Relaxed surfaces of Sr5In (Cmcm)

Miller indices refer to the conventional cell with roughly a = 4.6 Å, b = 14.2 Å, c = 18.1 Å. A slab's termination, or an adsorbate's site, needn't be the most stable one. Unless it was free, the lattice is the bulk crystal's, which may come from another functional.

A (010) slab (2 In and 10 Sr atoms), relaxed in RPBE:
12
Lattice="4.5116 0 0 0 18.0806 0 0 0 22.2884" pbc="T T F"
Sr 0 4.52 8.095
Sr 2.256 1.198 9.33
Sr 2.256 7.842 9.33
Sr 0 11.514 9.699
Sr 0 15.607 9.699
In 2.256 4.52 10.799
In 2.256 13.56 11.489
Sr 0 2.474 12.589
Sr 0 6.566 12.589
Sr 2.256 10.238 12.959
Sr 2.256 16.883 12.959
Sr 0 13.56 14.193

A (010) slab with N added as an adsorbate (4 In, 1 N and 20 Sr atoms), relaxed in RPBE with the first 12 atoms held:
25
Lattice="9.0233 0 0 0 18.0806 0 0 0 22.2884" pbc="T T F"
Sr 0 4.52 6.845
Sr 4.512 4.52 6.845
Sr 2.256 1.198 8.08
Sr 6.767 1.198 8.08
Sr 2.256 7.842 8.08
Sr 6.767 7.842 8.08
Sr 0 11.514 8.449
Sr 4.512 11.514 8.449
Sr 0 15.607 8.449
Sr 4.512 15.607 8.449
In 2.256 4.52 9.549
In 6.767 4.52 9.549
In 6.767 13.533 10.242
In 2.256 13.595 10.306
Sr 0.001 2.484 11.32
Sr 4.51 2.484 11.32
Sr 0.013 6.543 11.309
Sr 4.498 6.543 11.309
Sr 2.256 16.929 11.649
Sr 6.767 10.175 11.67
Sr 2.256 10.278 11.658
Sr 6.767 16.76 11.811
N 6.767 14.437 12.335
Sr 4.653 13.619 12.981
Sr 8.882 13.619 12.981

A (010) slab with N added as an adsorbate (4 In, 1 N and 20 Sr atoms), relaxed in RPBE with the first 12 atoms held:
25
Lattice="9.0233 0 0 0 18.0806 0 0 0 22.2884" pbc="T T F"
Sr 0 4.52 6.845
Sr 4.512 4.52 6.845
Sr 2.256 1.198 8.08
Sr 6.767 1.198 8.08
Sr 2.256 7.842 8.08
Sr 6.767 7.842 8.08
Sr 0 11.514 8.449
Sr 4.512 11.514 8.449
Sr 0 15.607 8.449
Sr 4.512 15.607 8.449
In 2.256 4.52 9.549
In 6.767 4.52 9.549
N 9.022 17.883 10.044
In 2.185 13.551 10.169
In 6.838 13.552 10.169
Sr -0.001 2.145 11.05
Sr 0 6.457 11.342
Sr 4.512 6.58 11.303
Sr 4.511 2.497 11.352
Sr 1.935 17.019 11.353
Sr 7.087 17.019 11.353
Sr 2.261 10.239 11.685
Sr 6.763 10.239 11.685
Sr 4.511 13.741 12.673
Sr 0 13.578 12.848
